Relaxed crystal structures

Ti3CuO (Cmcm), relaxed in r2SCAN:
{"group": "Cmcm", "cell": {"a": 3.067, "b": 10.353, "c": 8.171}, "sites": [["Ti", "4c", 0, 0.0478, 0.25], ["Ti", "8f", 0, 0.3702, 0.0493], ["Cu", "4c", 0, 0.7468, 0.25], ["O", "4a", 0, 0, 0]]}

Hf3ZrO (R-3), relaxed in r2SCAN:
{"group": "R-3", "cell": {"a": 11.181, "c": 15.345}, "sites": [["Zr", "18f", 0.1674, -0.001, 0.0824], ["Hf", "18f", 0.6654, 0.0043, 0.0843], ["Hf", "18f", 0.4971, 0.1648, 0.0826], ["Hf", "18f", 0.1669, 0.501, 0.0847], ["O", "9e", 0.5, 0, 0], ["O", "9d", 0.5, 0, 0.5]]}

Sc3ZrO (P63/mmc), relaxed in r2SCAN:
{"group": "P6_3/mmc", "cell": {"a": 6.583, "c": 5.197}, "sites": [["Zr", "2d", "1/3", "2/3", 0.75], ["Sc", "6h", 0.1573, 0.3146, 0.25], ["O", "2a", 0, 0, 0]]}
